Relaxed surfaces of Sm2Te3 (Immm)

Miller indices refer to the conventional cell with roughly a = 4.4 Å, b = 6.3 Å, c = 13.3 Å. A slab's termination, or an adsorbate's site, needn't be the most stable one. Unless it was free, the lattice is the bulk crystal's, which may come from another functional.

A (011) slab (6 Sm and 9 Te atoms), relaxed in r2SCAN+rVV10:
15
Lattice="4.4045 0 0 2.2023 7.4073 0 0 0 30.4311" pbc="T T F"
Te 2.202 6.316 7.758
Sm 4.405 4.575 8.891
Te 2.202 2.395 9.372
Sm 4.405 0.474 10.418
Te 4.405 5.93 11.54
Te 4.405 1.762 13.317
Sm 4.405 7.227 14.356
Te 2.202 5.209 15.216
Sm 4.405 3.19 16.075
Te 2.202 1.248 17.114
Te 4.405 4.487 18.891
Sm 2.202 2.535 20.013
Te 4.405 0.614 21.059
Sm 4.405 5.842 21.54
Te 2.202 4.101 22.673

A (010) slab (10 Sm and 15 Te atoms), relaxed in r2SCAN+rVV10:
25
Lattice="4.4045 0 0 0 13.4495 0 0 0 27.8827" pbc="T T F"
Te 2.202 0 7.206
Te 2.202 4.269 7.685
Te 2.202 9.18 7.685
Sm 0 2.191 7.879
Sm 0 11.258 7.879
Sm 2.202 4.524 10.765
Te 0 6.725 10.839
Sm 2.202 8.925 10.765
Te 0 2.269 10.857
Te 0 11.18 10.857
Te 2.202 0 13.941
Sm 0 2.201 13.941
Te 2.202 4.383 13.941
Te 2.202 9.067 13.941
Sm 0 11.249 13.941
Te 0 2.269 17.026
Te 0 6.725 17.044
Te 0 11.18 17.026
Sm 2.202 4.524 17.118
Sm 2.202 8.925 17.118
Sm 0 2.191 20.004
Sm 0 11.258 20.004
Te 2.202 4.269 20.197
Te 2.202 9.18 20.197
Te 2.202 0 20.677

A (103) slab (10 Sm and 15 Te atoms), relaxed in r2SCAN+rVV10:
25
Lattice="6.2114 0 0 -3.1057 9.4272 0 0 0 28.1385" pbc="T T F"
Te 0 4.509 7.227
Te 3.106 1.672 7.84
Te 3.106 7.873 7.779
Sm 0 1.542 7.899
Sm 3.106 4.828 7.877
Sm 3.106 7.907 10.843
Te 0 1.634 10.919
Te 3.106 4.791 10.902
Sm 3.106 1.673 10.971
Te 0 8.008 10.999
Sm 3.106 4.835 14.046
Te 3.106 7.936 14
Te 3.106 1.71 14.069
Te 0 4.912 14.139
Sm 0 8.012 14.092
Te 3.106 4.839 17.14
Sm 3.106 1.747 17.167
Te 0 1.787 17.219
Te 0 8.057 17.236
Sm 0 4.941 17.296
Sm 0 1.879 20.24
Te 3.106 1.749 20.299
Sm 0 8.02 20.262
Te 0 4.974 20.359
Te 3.106 8.338 20.912
